Relaxed structures from a DFT study of these cases, among others:
- the reaction Al* + F* + HBr(g) → AlBr* + HF(g) at a top Al atom (originally bonded to 4 F and 2 O) on amorphous AlOF
- the reaction AlBr* + 2 F* → Al vacancy + AlF2Br(g) at a top Al atom (originally bonded to 4 F and 2 O) on amorphous AlOF
- the reaction Al* + 3 F* → Al vacancy + AlF3(g) at a top Al atom (originally bonded to 4 F and 2 O) on amorphous AlOF
- the reaction Al* + 3 F* + HBr(g) → Al vacancy + AlF2Br(g) + HF(g) at a top Al atom (originally bonded to 4 F and 2 O) on amorphous AlOF
- the vacancy left by removing a top Al atom (originally bonded to 4 F and 2 O) and 3 F on amorphous AlOF
- gaseous AlF2Br
- the reaction Al* + F* + SiBr4(g) → AlBr* + SiFBr3(g) at a top Al atom (originally bonded to 4 F and 2 O) on amorphous AlOF
- the reaction Al* + 3 F* + SiBr4(g) → Al vacancy + AlF2Br(g) + SiFBr3(g) at a top Al atom (originally bonded to 4 F and 2 O) on amorphous AlOF

They can include metastable forms and reference structures, such as a clean host or a free molecule. Learned potentials proposed many of the starting structures, and made any amorphous part.

A slab (36 Al, 36 F and 36 O atoms), relaxed in r2SCAN+rVV10 with the first 50 atoms held:
108
Lattice="11.8 0 0 0 11.8 0 0 0 30" pbc="T T F"
F 10.697 7.894 6
F 9.956 0.698 6.312
F 0.081 10.541 6.388
F 7.578 2.884 6.626
F 10.168 3.12 6.922
Al 11.182 9.065 7.038
F 0.736 4.896 7.112
F 4.406 11.67 7.09
F 0.494 1.266 7.216
F 5.581 4.692 7.21
Al 8.903 1.732 7.39
Al 10.992 11.716 7.613
F 3.149 5.864 7.743
O 7.801 0.434 7.751
O 10.007 10.14 7.834
Al 11.315 3.894 7.93
F 7.989 8.231 7.868
F 2.638 10.022 7.952
Al 6.657 3.512 8.078
O 0.449 8.503 8.326
O 5.63 2.116 8.474
Al 1.987 4.706 8.517
Al 3.735 11.307 8.586
O 10.121 1.186 8.706
Al 4.669 5.369 8.722
Al 6.506 0.613 8.793
F 8.25 3.054 8.789
O 0.904 3.211 8.783
F 10.396 4.955 8.819
Al 1.187 1.349 8.881
O 0.516 11.398 8.9
O 2.969 1.115 9.017
O 3.532 3.892 8.958
O 5.281 7.063 9.12
Al 8.951 9.459 9.069
Al 6.886 7.761 9.151
Al 1.305 9.852 9.228
F 1.041 6.029 9.378
O 5.343 11.234 9.398
Al 4.187 2.355 9.492
O 6.14 4.533 9.494
Al 11.675 7.544 9.806
O 9.956 8.141 9.762
O 7.263 9.385 9.835
O 7.86 6.577 10.014
F 2.766 10.49 10.148
Al 9.255 0.782 10.188
F 3.42 5.972 10.242
F 9.342 10.8 10.253
O 7.462 0.971 10.381
F 0.753 1.432 10.6
O 0.771 8.869 10.709
Al 5.941 10.304 10.812
Al 7.009 5.248 10.913
Al 4.469 7.206 10.929
O 4.954 2.038 11.063
O 11.004 6.371 11.149
Al 9.279 7.035 11.056
O 5.014 8.868 11.137
Al 6.698 2.151 11.497
F 2.422 3.403 11.508
O 10.014 1.137 11.665
O 7.505 3.68 11.726
O 5.581 6.024 11.718
F 11.791 3.455 11.765
F 2.673 1.067 12.065
O 4.724 11.127 12.051
Al 1.147 2.094 12.155
Al 11.646 5.155 12.232
F 7.198 10.513 12.176
O 8.234 5.925 12.29
O 3.263 7.75 12.269
O 9.16 8.174 12.438
Al 0.727 9.293 12.402
Al 3.869 9.537 12.442
Al 4.471 1.044 12.574
Al 10.627 0.141 12.895
O 1.442 5.37 12.921
O 11.049 10.139 12.939
O 2.176 10.176 12.911
O 6.352 1.244 13.011
Al 2.829 4.1 13.111
O 0.48 0.755 13.191
F 10.295 4.727 13.212
F 0.728 7.793 13.242
F 4.098 2.83 13.334
Al 8.339 4.41 13.317
Al 9.377 9.598 13.445
Al 5.443 5.909 13.469
Al 2.404 6.797 13.498
Al 7.336 11.713 13.498
Al 8.123 7.222 13.647
F 1.644 2.922 13.731
O 3.772 5.462 13.702
O 9.058 11.38 13.682
F 6.526 4.627 13.935
Al 1.881 11.62 13.918
O 6.351 7.299 14.014
F 4.782 9.298 13.981
F 3.527 0.459 14.141
F 8.634 2.973 14.122
O 8.194 8.842 14.547
F 8.636 5.866 14.653
F 6.555 10.822 14.74
Al 6.361 8.925 14.873
F 2.489 7.412 15.034
F 1.317 11.207 15.406
F 5.961 8.779 16.454

A slab (36 Al, 36 F and 36 O atoms), relaxed in r2SCAN+rVV10 with the first 50 atoms held:
108
Lattice="11.8 0 0 0 11.8 0 0 0 30" pbc="T T F"
F 10.697 7.894 6
F 9.956 0.698 6.312
F 0.081 10.541 6.388
F 7.578 2.884 6.626
F 10.168 3.12 6.922
Al 11.182 9.065 7.038
F 0.736 4.896 7.112
F 4.406 11.67 7.09
F 0.494 1.266 7.216
F 5.581 4.692 7.21
Al 8.903 1.732 7.39
Al 10.992 11.716 7.613
F 3.149 5.864 7.743
O 7.801 0.434 7.751
O 10.007 10.14 7.834
Al 11.315 3.894 7.93
F 7.989 8.231 7.868
F 2.638 10.022 7.952
Al 6.657 3.512 8.078
O 0.449 8.503 8.326
O 5.63 2.116 8.474
Al 1.987 4.706 8.517
Al 3.735 11.307 8.586
O 10.121 1.186 8.706
Al 4.669 5.369 8.722
Al 6.506 0.613 8.793
F 8.25 3.054 8.789
O 0.904 3.211 8.783
F 10.396 4.955 8.819
Al 1.187 1.349 8.881
O 0.516 11.398 8.9
O 2.969 1.115 9.017
O 3.532 3.892 8.958
O 5.281 7.063 9.12
Al 8.951 9.459 9.069
Al 6.886 7.761 9.151
Al 1.305 9.852 9.228
F 1.041 6.029 9.378
O 5.343 11.234 9.398
Al 4.187 2.355 9.492
O 6.14 4.533 9.494
Al 11.675 7.544 9.806
O 9.956 8.141 9.762
O 7.263 9.385 9.835
O 7.86 6.577 10.014
F 2.766 10.49 10.148
Al 9.255 0.782 10.188
F 3.42 5.972 10.242
F 9.342 10.8 10.253
O 7.462 0.971 10.381
F 0.775 1.475 10.612
O 0.723 8.901 10.694
Al 6.972 5.273 10.892
Al 4.427 7.266 10.871
Al 6.012 10.32 10.885
O 4.918 8.944 11.027
O 4.947 2.059 11.077
Al 9.271 7.057 11.051
O 10.984 6.39 11.174
Al 6.689 2.106 11.529
F 2.405 3.511 11.525
O 10.006 1.281 11.617
O 7.444 3.695 11.71
O 5.593 6.127 11.692
F 11.774 3.534 11.773
O 4.666 11.19 12.003
F 2.65 1.161 12.115
O 3.141 7.841 12.12
Al 1.135 2.188 12.165
Al 3.641 9.673 12.162
Al 11.613 5.208 12.295
O 8.263 5.935 12.328
Al 0.501 9.433 12.347
O 9.11 8.236 12.397
O 7.143 10.081 12.374
Al 4.478 1.079 12.606
O 10.793 10.327 12.668
O 2.001 10.303 12.781
Al 10.541 0.32 12.915
Al 8.939 9.958 12.888
O 1.41 5.475 12.965
O 6.309 1.297 13.079
Al 2.837 4.22 13.125
O 0.42 0.883 13.219
Al 8.319 4.348 13.185
F 0.633 7.949 13.229
F 10.236 4.712 13.258
F 4.088 2.953 13.354
Al 5.47 6.098 13.439
Al 2.35 6.95 13.429
O 3.793 5.627 13.648
Al 8.2 7.291 13.611
F 1.636 3.039 13.739
O 8.941 11.642 13.666
O 6.412 7.582 13.843
F 4.549 9.381 13.782
Al 6.297 9.405 13.787
Al 1.828 11.707 13.871
F 8.559 2.909 14.014
F 6.622 4.873 13.982
F 3.498 0.492 14.146
Al 7.423 0.591 14.274
F 8.234 9.092 14.446
F 8.806 6.307 14.822
F 6.454 10.874 14.75
F 2.506 7.584 14.952
F 1.281 11.21 15.342
F 7.476 1.227 15.786

A slab (36 Al, 1 Br, 35 F and 36 O atoms), relaxed in r2SCAN+rVV10 with the first 50 atoms held:
108
Lattice="11.8 0 0 0 11.8 0 0 0 30" pbc="T T F"
F 10.697 7.894 6
F 9.956 0.698 6.312
F 0.081 10.541 6.388
F 7.578 2.884 6.626
F 10.168 3.12 6.922
Al 11.182 9.065 7.038
F 0.736 4.896 7.112
F 4.406 11.67 7.09
F 0.494 1.266 7.216
F 5.581 4.692 7.21
Al 8.903 1.732 7.39
Al 10.992 11.716 7.613
F 3.149 5.864 7.743
O 7.801 0.434 7.751
O 10.007 10.14 7.834
Al 11.315 3.894 7.93
F 7.989 8.231 7.868
F 2.638 10.022 7.952
Al 6.657 3.512 8.078
O 0.449 8.503 8.326
O 5.63 2.116 8.474
Al 1.987 4.706 8.517
Al 3.735 11.307 8.586
O 10.121 1.186 8.706
Al 4.669 5.369 8.722
Al 6.506 0.613 8.793
F 8.25 3.054 8.789
O 0.904 3.211 8.783
F 10.396 4.955 8.819
Al 1.187 1.349 8.881
O 0.516 11.398 8.9
O 2.969 1.115 9.017
O 3.532 3.892 8.958
O 5.281 7.063 9.12
Al 8.951 9.459 9.069
Al 6.886 7.761 9.151
Al 1.305 9.852 9.228
F 1.041 6.029 9.378
O 5.343 11.234 9.398
Al 4.187 2.355 9.492
O 6.14 4.533 9.494
Al 11.675 7.544 9.806
O 9.956 8.141 9.762
O 7.263 9.385 9.835
O 7.86 6.577 10.014
F 2.766 10.49 10.148
Al 9.255 0.782 10.188
F 3.42 5.972 10.242
F 9.342 10.8 10.253
O 7.462 0.971 10.381
F 0.819 1.427 10.61
O 0.749 8.886 10.707
Al 5.928 10.296 10.818
Al 6.985 5.27 10.891
Al 4.433 7.234 10.895
O 4.887 8.917 11.005
O 4.96 2.048 11.071
Al 9.276 7.063 11.075
O 10.997 6.385 11.167
Al 6.703 2.132 11.509
F 2.479 3.45 11.519
O 10.065 1.244 11.599
F 0.073 3.501 11.669
O 7.49 3.704 11.677
O 5.59 6.088 11.688
O 4.713 11.162 11.998
F 2.69 1.104 12.132
Al 1.185 2.15 12.147
Al 11.647 5.155 12.22
O 3.212 7.797 12.219
Al 3.745 9.615 12.284
O 8.274 5.955 12.382
O 9.173 8.25 12.414
Al 0.64 9.367 12.385
F 6.956 9.947 12.368
Al 4.533 1.054 12.611
O 2.107 10.257 12.84
Al 10.61 0.276 12.88
O 1.43 5.419 12.936
O 10.978 10.268 12.86
O 6.36 1.302 13.05
Al 2.865 4.161 13.121
F 10.245 4.528 13.069
O 0.473 0.852 13.201
Al 8.339 4.315 13.207
F 0.701 7.882 13.255
Al 9.277 9.795 13.311
F 4.115 2.894 13.368
Al 5.476 6.022 13.438
Al 2.384 6.865 13.478
O 9.004 11.577 13.624
F 1.654 2.997 13.727
O 3.8 5.554 13.67
Al 8.205 7.33 13.687
F 8.526 2.744 13.884
F 6.558 4.723 13.916
O 6.379 7.48 13.877
F 4.686 9.384 13.864
Al 1.892 11.701 13.873
Al 6.456 9.32 14.028
F 3.572 0.46 14.152
Al 7.537 0.676 14.236
O 8.185 9.023 14.477
F 6.504 10.982 14.645
F 2.502 7.467 15.019
Br 9 5.888 15.369
F 1.349 11.249 15.361
F 7.632 1.209 15.789

A slab (36 Al, 1 Br, 35 F and 36 O atoms), relaxed in r2SCAN+rVV10 with the first 50 atoms held:
108
Lattice="11.8 0 0 0 11.8 0 0 0 30" pbc="T T F"
F 10.697 7.894 6
F 9.956 0.698 6.312
F 0.081 10.541 6.388
F 7.578 2.884 6.626
F 10.168 3.12 6.922
Al 11.182 9.065 7.038
F 0.736 4.896 7.112
F 4.406 11.67 7.09
F 0.494 1.266 7.216
F 5.581 4.692 7.21
Al 8.903 1.732 7.39
Al 10.992 11.716 7.613
F 3.149 5.864 7.743
O 7.801 0.434 7.751
O 10.007 10.14 7.834
Al 11.315 3.894 7.93
F 7.989 8.231 7.868
F 2.638 10.022 7.952
Al 6.657 3.512 8.078
O 0.449 8.503 8.326
O 5.63 2.116 8.474
Al 1.987 4.706 8.517
Al 3.735 11.307 8.586
O 10.121 1.186 8.706
Al 4.669 5.369 8.722
Al 6.506 0.613 8.793
F 8.25 3.054 8.789
O 0.904 3.211 8.783
F 10.396 4.955 8.819
Al 1.187 1.349 8.881
O 0.516 11.398 8.9
O 2.969 1.115 9.017
O 3.532 3.892 8.958
O 5.281 7.063 9.12
Al 8.951 9.459 9.069
Al 6.886 7.761 9.151
Al 1.305 9.852 9.228
F 1.041 6.029 9.378
O 5.343 11.234 9.398
Al 4.187 2.355 9.492
O 6.14 4.533 9.494
Al 11.675 7.544 9.806
O 9.956 8.141 9.762
O 7.263 9.385 9.835
O 7.86 6.577 10.014
F 2.766 10.49 10.148
Al 9.255 0.782 10.188
F 3.42 5.972 10.242
F 9.342 10.8 10.253
O 7.462 0.971 10.381
F 0.784 1.457 10.611
O 0.739 8.894 10.709
Al 5.923 10.286 10.815
Al 7 5.252 10.904
Al 4.437 7.225 10.889
O 4.874 8.911 10.987
O 4.971 2.038 11.083
O 11.009 6.39 11.127
Al 9.282 7.058 11.054
F 2.41 3.429 11.519
O 10.026 1.204 11.631
Al 6.722 2.112 11.554
O 5.575 6.054 11.683
F 11.765 3.507 11.785
O 7.507 3.688 11.784
O 4.712 11.149 12
F 2.65 1.093 12.157
Al 1.12 2.148 12.171
Al 11.673 5.214 12.223
O 3.209 7.782 12.206
O 8.234 5.97 12.29
Al 3.728 9.604 12.267
O 9.207 8.203 12.437
Al 0.623 9.367 12.39
F 6.936 9.866 12.372
Al 4.522 1.041 12.615
O 2.097 10.25 12.833
Al 10.553 0.264 12.941
O 1.46 5.425 12.911
O 10.963 10.251 12.901
O 6.365 1.262 13.09
Al 2.843 4.146 13.115
O 0.435 0.837 13.216
F 10.324 4.91 13.235
F 0.694 7.869 13.245
Al 8.345 4.497 13.303
F 4.1 2.886 13.351
Al 5.444 5.981 13.428
Al 9.279 9.731 13.352
Al 2.395 6.863 13.476
F 1.637 2.994 13.745
O 3.785 5.528 13.689
Al 8.175 7.282 13.653
O 8.945 11.481 13.674
F 4.65 9.31 13.835
O 6.355 7.419 13.868
Al 1.886 11.705 13.855
F 6.55 4.724 13.956
Al 6.419 9.223 14.012
F 3.579 0.448 14.15
Al 7.445 0.521 14.32
O 8.165 8.924 14.492
Br 9.089 2.697 14.577
F 6.411 10.85 14.637
F 8.621 5.942 14.682
F 2.498 7.469 15.016
F 1.363 11.25 15.352
F 7.329 0.913 15.925

A slab (36 Al, 1 Br, 35 F and 36 O atoms), relaxed in r2SCAN+rVV10 with the first 50 atoms held:
108
Lattice="11.8 0 0 0 11.8 0 0 0 30" pbc="T T F"
F 10.697 7.894 6
F 9.956 0.698 6.312
F 0.081 10.541 6.388
F 7.578 2.884 6.626
F 10.168 3.12 6.922
Al 11.182 9.065 7.038
F 0.736 4.896 7.112
F 4.406 11.67 7.09
F 0.494 1.266 7.216
F 5.581 4.692 7.21
Al 8.903 1.732 7.39
Al 10.992 11.716 7.613
F 3.149 5.864 7.743
O 7.801 0.434 7.751
O 10.007 10.14 7.834
Al 11.315 3.894 7.93
F 7.989 8.231 7.868
F 2.638 10.022 7.952
Al 6.657 3.512 8.078
O 0.449 8.503 8.326
O 5.63 2.116 8.474
Al 1.987 4.706 8.517
Al 3.735 11.307 8.586
O 10.121 1.186 8.706
Al 4.669 5.369 8.722
Al 6.506 0.613 8.793
F 8.25 3.054 8.789
O 0.904 3.211 8.783
F 10.396 4.955 8.819
Al 1.187 1.349 8.881
O 0.516 11.398 8.9
O 2.969 1.115 9.017
O 3.532 3.892 8.958
O 5.281 7.063 9.12
Al 8.951 9.459 9.069
Al 6.886 7.761 9.151
Al 1.305 9.852 9.228
F 1.041 6.029 9.378
O 5.343 11.234 9.398
Al 4.187 2.355 9.492
O 6.14 4.533 9.494
Al 11.675 7.544 9.806
O 9.956 8.141 9.762
O 7.263 9.385 9.835
O 7.86 6.577 10.014
F 2.766 10.49 10.148
Al 9.255 0.782 10.188
F 3.42 5.972 10.242
F 9.342 10.8 10.253
O 7.462 0.971 10.381
F 0.771 1.508 10.623
O 0.752 8.89 10.708
Al 5.93 10.288 10.813
Al 6.997 5.249 10.896
Al 4.442 7.229 10.885
Al 9.303 7.029 11.043
O 4.886 8.914 10.984
O 4.947 2.012 11.079
O 11.02 6.386 11.112
Al 6.689 2.089 11.539
F 2.367 3.406 11.522
O 10.038 1.194 11.62
O 5.585 6.062 11.686
O 7.398 3.678 11.801
F 11.681 3.59 11.947
O 4.721 11.149 12
F 2.616 1.082 12.216
Al 1.057 2.205 12.199
O 3.256 7.786 12.232
Al 11.706 5.338 12.333
O 8.298 5.888 12.301
Al 3.755 9.603 12.285
O 9.192 8.175 12.419
Al 0.652 9.364 12.39
F 6.953 9.882 12.39
Al 4.513 1.035 12.622
O 1.562 5.457 12.842
O 2.119 10.255 12.831
Al 10.562 0.25 12.926
O 10.978 10.235 12.887
O 6.371 1.242 13.08
Al 2.857 4.159 13.104
O 0.417 0.856 13.222
F 0.733 7.866 13.243
F 4.11 2.892 13.323
Al 8.13 4.45 13.347
Al 9.301 9.701 13.334
Al 5.422 6.015 13.429
Al 2.433 6.873 13.499
F 10.668 5.477 13.624
O 3.799 5.529 13.738
Al 8.224 7.233 13.663
O 8.956 11.46 13.65
F 1.651 3.022 13.767
F 4.702 9.321 13.848
Al 1.913 11.748 13.814
O 6.393 7.41 13.852
F 6.429 4.675 13.975
Al 6.469 9.205 14.022
F 3.629 0.447 14.157
Al 7.457 0.479 14.274
Br 9.337 2.823 14.397
O 8.214 8.89 14.498
F 8.454 5.847 14.711
F 6.475 10.826 14.702
F 2.541 7.513 15.025
F 1.409 11.303 15.323
F 7.443 1.079 15.808

A slab (36 Al, 1 Br, 35 F and 36 O atoms), relaxed in r2SCAN+rVV10 with the first 50 atoms held:
108
Lattice="11.8 0 0 0 11.8 0 0 0 30" pbc="T T F"
F 10.697 7.894 6
F 9.956 0.698 6.312
F 0.081 10.541 6.388
F 7.578 2.884 6.626
F 10.168 3.12 6.922
Al 11.182 9.065 7.038
F 0.736 4.896 7.112
F 4.406 11.67 7.09
F 0.494 1.266 7.216
F 5.581 4.692 7.21
Al 8.903 1.732 7.39
Al 10.992 11.716 7.613
F 3.149 5.864 7.743
O 7.801 0.434 7.751
O 10.007 10.14 7.834
Al 11.315 3.894 7.93
F 7.989 8.231 7.868
F 2.638 10.022 7.952
Al 6.657 3.512 8.078
O 0.449 8.503 8.326
O 5.63 2.116 8.474
Al 1.987 4.706 8.517
Al 3.735 11.307 8.586
O 10.121 1.186 8.706
Al 4.669 5.369 8.722
Al 6.506 0.613 8.793
F 8.25 3.054 8.789
O 0.904 3.211 8.783
F 10.396 4.955 8.819
Al 1.187 1.349 8.881
O 0.516 11.398 8.9
O 2.969 1.115 9.017
O 3.532 3.892 8.958
O 5.281 7.063 9.12
Al 8.951 9.459 9.069
Al 6.886 7.761 9.151
Al 1.305 9.852 9.228
F 1.041 6.029 9.378
O 5.343 11.234 9.398
Al 4.187 2.355 9.492
O 6.14 4.533 9.494
Al 11.675 7.544 9.806
O 9.956 8.141 9.762
O 7.263 9.385 9.835
O 7.86 6.577 10.014
F 2.766 10.49 10.148
Al 9.255 0.782 10.188
F 3.42 5.972 10.242
F 9.342 10.8 10.253
O 7.462 0.971 10.381
F 0.779 1.412 10.598
O 0.738 8.885 10.708
Al 6.992 5.266 10.895
Al 4.462 7.228 10.929
Al 5.998 10.333 10.859
O 4.941 2.054 11.07
Al 9.245 7.102 11.079
O 5.027 8.89 11.143
O 10.949 6.387 11.191
Al 6.682 2.142 11.458
F 2.423 3.424 11.513
O 10.029 1.241 11.626
F 0.028 3.471 11.679
O 7.523 3.682 11.684
O 5.573 6.021 11.72
O 4.738 11.156 12.039
F 2.678 1.087 12.11
Al 1.15 2.099 12.14
F 7.362 10.493 12.101
Al 11.586 5.127 12.213
O 3.238 7.784 12.231
O 8.193 5.961 12.386
O 8.969 8.294 12.379
Al 0.548 9.391 12.382
Al 3.8 9.594 12.356
Al 4.52 1.056 12.618
O 10.809 10.236 12.755
Al 10.597 0.217 12.872
O 1.361 5.402 12.935
O 2.087 10.216 12.854
O 6.369 1.359 13.029
F 10.159 4.455 13.038
Al 2.773 4.121 13.118
Al 8.823 9.954 13.103
O 0.462 0.788 13.185
Al 8.306 4.35 13.218
F 0.684 7.884 13.229
F 4.058 2.867 13.364
Al 5.405 5.818 13.459
Al 2.333 6.86 13.452
Al 8.026 7.385 13.626
F 1.584 2.955 13.726
O 3.717 5.48 13.671
O 9.007 11.707 13.714
F 6.536 4.54 13.913
Al 1.881 11.656 13.886
F 8.473 2.728 14.027
F 4.741 9.411 13.953
F 3.551 0.449 14.148
Al 7.715 1.063 14.131
O 6.252 7.187 14.107
O 7.788 9.117 14.342
Al 6.122 8.798 14.861
F 2.509 7.463 14.986
Br 9.008 5.974 15.292
F 1.329 11.247 15.38
F 7.185 0.82 15.663
F 5.778 8.958 16.446

A slab (36 Al, 1 Br, 35 F and 36 O atoms), relaxed in r2SCAN+rVV10 with the first 50 atoms held:
108
Lattice="11.8 0 0 0 11.8 0 0 0 30" pbc="T T F"
F 10.697 7.894 6
F 9.956 0.698 6.312
F 0.081 10.541 6.388
F 7.578 2.884 6.626
F 10.168 3.12 6.922
Al 11.182 9.065 7.038
F 0.736 4.896 7.112
F 4.406 11.67 7.09
F 0.494 1.266 7.216
F 5.581 4.692 7.21
Al 8.903 1.732 7.39
Al 10.992 11.716 7.613
F 3.149 5.864 7.743
O 7.801 0.434 7.751
O 10.007 10.14 7.834
Al 11.315 3.894 7.93
F 7.989 8.231 7.868
F 2.638 10.022 7.952
Al 6.657 3.512 8.078
O 0.449 8.503 8.326
O 5.63 2.116 8.474
Al 1.987 4.706 8.517
Al 3.735 11.307 8.586
O 10.121 1.186 8.706
Al 4.669 5.369 8.722
Al 6.506 0.613 8.793
F 8.25 3.054 8.789
O 0.904 3.211 8.783
F 10.396 4.955 8.819
Al 1.187 1.349 8.881
O 0.516 11.398 8.9
O 2.969 1.115 9.017
O 3.532 3.892 8.958
O 5.281 7.063 9.12
Al 8.951 9.459 9.069
Al 6.886 7.761 9.151
Al 1.305 9.852 9.228
F 1.041 6.029 9.378
O 5.343 11.234 9.398
Al 4.187 2.355 9.492
O 6.14 4.533 9.494
Al 11.675 7.544 9.806
O 9.956 8.141 9.762
O 7.263 9.385 9.835
O 7.86 6.577 10.014
F 2.766 10.49 10.148
Al 9.255 0.782 10.188
F 3.42 5.972 10.242
F 9.342 10.8 10.253
O 7.462 0.971 10.381
F 0.75 1.443 10.6
O 0.763 8.868 10.701
Al 6.987 5.266 10.92
Al 4.458 7.233 10.919
Al 6 10.324 10.861
Al 9.257 7.056 11.048
O 4.949 2.062 11.064
O 5.018 8.891 11.135
O 10.963 6.362 11.174
Al 6.69 2.146 11.487
F 2.382 3.444 11.518
O 10.004 1.207 11.652
O 5.558 6.04 11.718
F 11.758 3.457 11.783
O 7.503 3.681 11.797
O 4.736 11.153 12.026
F 2.673 1.099 12.061
Al 1.143 2.108 12.153
F 7.352 10.405 12.19
Al 11.578 5.141 12.258
O 8.175 5.965 12.297
O 3.254 7.779 12.263
O 9.057 8.211 12.373
Al 0.607 9.363 12.372
Al 3.834 9.583 12.393
Al 4.477 1.052 12.572
O 10.878 10.204 12.749
Al 10.61 0.19 12.878
O 2.112 10.206 12.874
O 6.321 1.302 13.018
O 1.366 5.399 12.954
Al 2.786 4.135 13.123
Al 9.005 9.811 13.125
O 0.47 0.776 13.192
F 10.166 4.618 13.198
F 0.684 7.862 13.225
F 4.063 2.875 13.339
Al 8.255 4.508 13.332
Al 5.376 5.982 13.469
Al 2.338 6.853 13.479
Al 8.049 7.329 13.623
F 1.611 2.946 13.74
O 3.715 5.508 13.693
O 9.052 11.544 13.718
Al 1.869 11.635 13.909
Al 7.496 0.498 14.01
F 6.477 4.692 13.955
O 6.277 7.361 14.029
F 4.764 9.443 13.963
F 3.52 0.469 14.129
O 8.067 8.985 14.428
F 8.595 5.943 14.636
Al 6.305 9.062 14.828
Br 8.527 2.589 14.925
F 6.598 11.107 14.863
F 2.448 7.456 15.019
F 1.317 11.233 15.406
F 5.926 8.941 16.419

A slab (36 Al, 1 Br, 35 F and 36 O atoms), relaxed in r2SCAN+rVV10 with the first 50 atoms held:
108
Lattice="11.8 0 0 0 11.8 0 0 0 30" pbc="T T F"
F 10.697 7.894 6
F 9.956 0.698 6.312
F 0.081 10.541 6.388
F 7.578 2.884 6.626
F 10.168 3.12 6.922
Al 11.182 9.065 7.038
F 0.736 4.896 7.112
F 4.406 11.67 7.09
F 0.494 1.266 7.216
F 5.581 4.692 7.21
Al 8.903 1.732 7.39
Al 10.992 11.716 7.613
F 3.149 5.864 7.743
O 7.801 0.434 7.751
O 10.007 10.14 7.834
Al 11.315 3.894 7.93
F 7.989 8.231 7.868
F 2.638 10.022 7.952
Al 6.657 3.512 8.078
O 0.449 8.503 8.326
O 5.63 2.116 8.474
Al 1.987 4.706 8.517
Al 3.735 11.307 8.586
O 10.121 1.186 8.706
Al 4.669 5.369 8.722
Al 6.506 0.613 8.793
F 8.25 3.054 8.789
O 0.904 3.211 8.783
F 10.396 4.955 8.819
Al 1.187 1.349 8.881
O 0.516 11.398 8.9
O 2.969 1.115 9.017
O 3.532 3.892 8.958
O 5.281 7.063 9.12
Al 8.951 9.459 9.069
Al 6.886 7.761 9.151
Al 1.305 9.852 9.228
F 1.041 6.029 9.378
O 5.343 11.234 9.398
Al 4.187 2.355 9.492
O 6.14 4.533 9.494
Al 11.675 7.544 9.806
O 9.956 8.141 9.762
O 7.263 9.385 9.835
O 7.86 6.577 10.014
F 2.766 10.49 10.148
Al 9.255 0.782 10.188
F 3.42 5.972 10.242
F 9.342 10.8 10.253
O 7.462 0.971 10.381
F 0.747 1.434 10.598
O 0.777 8.862 10.707
Al 5.946 10.313 10.826
Al 7.005 5.248 10.917
Al 4.469 7.209 10.928
Al 9.278 7.037 11.049
O 4.946 2.049 11.059
O 10.999 6.367 11.149
O 5.027 8.865 11.147
Al 6.685 2.145 11.493
F 2.41 3.412 11.507
O 10.019 1.131 11.662
O 5.576 6.019 11.718
F 11.782 3.449 11.77
O 7.511 3.67 11.761
F 2.672 1.076 12.049
O 4.701 11.126 12.035
Al 1.146 2.088 12.156
Al 11.641 5.148 12.226
F 7.188 10.564 12.191
O 8.217 5.929 12.29
O 3.265 7.75 12.272
O 9.155 8.17 12.43
Al 0.732 9.29 12.398
Al 3.87 9.539 12.442
Al 4.459 1.037 12.565
Al 10.63 0.141 12.901
O 1.43 5.37 12.927
O 11.058 10.131 12.928
O 2.177 10.17 12.916
O 6.314 1.238 12.994
Al 2.821 4.1 13.112
O 0.487 0.747 13.193
F 10.261 4.714 13.185
F 0.729 7.79 13.24
F 4.088 2.836 13.332
Al 8.327 4.437 13.329
Al 9.384 9.591 13.434
Al 5.428 5.926 13.47
Al 2.396 6.798 13.499
Al 7.375 11.782 13.539
Al 8.109 7.237 13.639
F 1.635 2.922 13.731
O 3.763 5.464 13.701
O 9.078 11.348 13.675
F 6.52 4.644 13.943
Al 1.873 11.607 13.929
O 6.34 7.314 14.01
F 4.789 9.324 13.982
F 3.512 0.462 14.136
O 8.198 8.841 14.542
F 8.634 5.878 14.646
Br 8.765 2.544 14.671
F 6.581 10.848 14.75
Al 6.368 8.953 14.868
F 2.489 7.412 15.035
F 1.307 11.191 15.416
F 5.97 8.796 16.449
